Relaxed surfaces of FeCuSb (P4/nmm)

Miller indices refer to the conventional cell with roughly a = 3.9 Å, c = 6.2 Å. A slab's termination, or an adsorbate's site, needn't be the most stable one. Unless it was free, the lattice is the bulk crystal's, which may come from another functional.

A (001) slab (4 Cu, 4 Fe and 4 Sb atoms, net moment 9.8 μB), relaxed in RPBE:
12
Lattice="3.9535 0 0 0 3.9535 0 0 0 24.5243" pbc="T T F"
Sb 0 1.977 7.034
Cu 1.977 0 7.4
Fe 0 0 9.046
Fe 1.977 1.977 9.046
Cu 0 1.977 10.795
Sb 1.977 0 10.988
Sb 0 1.977 13.536
Cu 1.977 0 13.729
Fe 0 0 15.478
Fe 1.977 1.977 15.478
Cu 0 1.977 17.124
Sb 1.977 0 17.49

A (001) slab with H added as an adsorbate (8 Cu, 8 Fe, 1 H and 8 Sb atoms, net moment 19.4 μB), relaxed in RPBE with the first 16 atoms held:
25
Lattice="3.9535 3.9535 0 -3.9535 3.9535 0 0 0 24.5243" pbc="T T F"
Sb 0 1.977 5.784
Sb 0 5.93 5.784
Cu -1.977 3.953 6.15
Cu 1.977 3.953 6.15
Fe 0 0 7.796
Fe -1.977 1.977 7.796
Fe 1.977 1.977 7.796
Fe 0 3.953 7.796
Cu 0 1.977 9.545
Cu 0 5.93 9.545
Sb -1.977 3.953 9.738
Sb 1.977 3.953 9.738
Sb 0 1.977 12.286
Sb 0 5.93 12.286
Cu -1.977 3.953 12.479
Cu 1.977 3.953 12.479
Fe 0.001 0.063 14.225
Fe -1.91 1.976 14.226
Fe 1.913 1.976 14.225
Fe 0.001 3.887 14.226
Cu 0 5.93 15.785
Cu 0.002 1.975 16.128
Sb -1.976 3.953 16.226
Sb 1.977 3.953 16.226
H 0.015 1.962 17.673

A (001) slab with CO added as an adsorbate (1 C, 8 Cu, 8 Fe, 1 O and 8 Sb atoms, net moment 19.7 μB), relaxed in RPBE with the first 16 atoms held:
26
Lattice="3.9535 3.9535 0 -3.9535 3.9535 0 0 0 24.5243" pbc="T T F"
Sb 0 1.977 5.784
Sb 0 5.93 5.784
Cu -1.977 3.953 6.15
Cu 1.977 3.953 6.15
Fe 0 0 7.796
Fe -1.977 1.977 7.796
Fe 1.977 1.977 7.796
Fe 0 3.953 7.796
Cu 0 1.977 9.545
Cu 0 5.93 9.545
Sb -1.977 3.953 9.738
Sb 1.977 3.953 9.738
Sb 0 1.977 12.286
Sb 0 5.93 12.286
Cu -1.977 3.953 12.479
Cu 1.977 3.953 12.479
Fe 0 0.068 14.229
Fe -1.908 1.977 14.229
Fe 1.908 1.977 14.229
Fe 0 3.885 14.229
Cu 0 5.93 15.795
Cu 0.001 1.975 16.167
Sb -1.977 3.954 16.174
Sb 1.977 3.953 16.173
C -0.004 1.979 18.067
O -0.011 1.985 19.217

A (001) slab (8 Cu, 8 Fe and 8 Sb atoms, net moment 19.9 μB), relaxed in RPBE with the first 16 atoms held:
24
Lattice="3.9535 3.9535 0 -3.9535 3.9535 0 0 0 24.5243" pbc="T T F"
Sb 0 1.977 5.784
Sb 0 5.93 5.784
Cu -1.977 3.953 6.15
Cu 1.977 3.953 6.15
Fe 0 0 7.796
Fe -1.977 1.977 7.796
Fe 1.977 1.977 7.796
Fe 0 3.953 7.796
Cu 0 1.977 9.545
Cu 0 5.93 9.545
Sb -1.977 3.953 9.738
Sb 1.977 3.953 9.738
Sb 0 1.977 12.286
Sb 0 5.93 12.286
Cu -1.977 3.953 12.479
Cu 1.977 3.953 12.479
Fe 0 0.004 14.23
Fe -1.972 1.977 14.23
Fe 1.972 1.977 14.23
Fe 0 3.949 14.23
Cu 0 1.977 15.881
Cu 0 5.93 15.865
Sb -1.977 3.953 16.247
Sb 1.977 3.953 16.247
